InGaSSe2 (Cc)

InGaSSe2 was built from Ga2SSe2 (Imm2; itself a constructed crystal) by replacing 50% of the Ga by In in an ordered pattern.

How was it computed?
The geometry is from HSE06 (our DFT code, 420 eV cutoff) under symmetry constraints. Single-point runs followed with r2SCAN+SOC (our DFT code). Values from r2SCAN (our DFT code) follow a separate relaxation.

Computing times, on virtual CPUs of a shared AMD EPYC server
Method | k-points | One run
HSE06 (our DFT code) | 3×3×3 | 76 s on 2 CPUs
r2SCAN (our DFT code) | 5×5×5 | 2.5 min on 1 CPU
r2SCAN+SOC (our DFT code) | 5×5×5 | 3.5 min on 2 CPUs
HSE12s (our DFT code) | 3×3×3 | 68 s on 2 CPUs
One run is the wall time to compute the 10-atom cell from scratch, at fixed geometry with those k-points, plus any analysis of its bands, orbitals and charges, which differs between methods. Semilocal runs correct the energies, forces and stresses of HSE06 (our DFT code) and HSE12s (our DFT code) for a coarse k-mesh, and a single run's time leaves them out.

The formation energy's elemental references include the S8 molecule. The HSE06 k-mesh is coarse, which can put its gap about 0.05 eV off.

Where are the atoms?
Monoclinic, Cc (No. 9), with a = 6.958 Å, b = 11.870 Å, c = 6.943 Å, β = 110.2°
S 4a (0.129, 0.7301, 0.118)
Ga 4a (0.253, 0.4153, 0.500)
In 4a (0.249, 0.1023, 0.501)
Se 4a (0.153, 0.4086, 0.123), 4a (0.127, 0.0916, 0.098)

In has 1 S at 2.41 and 3 Se at 2.62 to 2.64 Å; Ga has 1 S at 2.21 and 3 Se at 2.45 to 2.47 Å.

What does the calculation predict?
Method | Band gap (eV) | Formation energy (eV/atom) | Volume per atom (Å³) | Harmonic-mean electron mass (m_e)
HSE06 | 2.08 | −0.685 | 26.92 | n/a
r2SCAN | 1.50 | −0.721 | 26.54 | 0.185
r2SCAN+SOC | 1.51 | n/a | n/a | n/a

In HSE06 the gap is nearly direct in this ordered cell. Local-orbital LDA in the program GPAW disagrees on the band gap, giving 0.80 eV. OptB88-vdW in the program VASP disagrees on the band gap, giving 0.84 eV.

What is known of its stability?
At 0 K, HSE06 finds no imaginary vibration at the zone centre.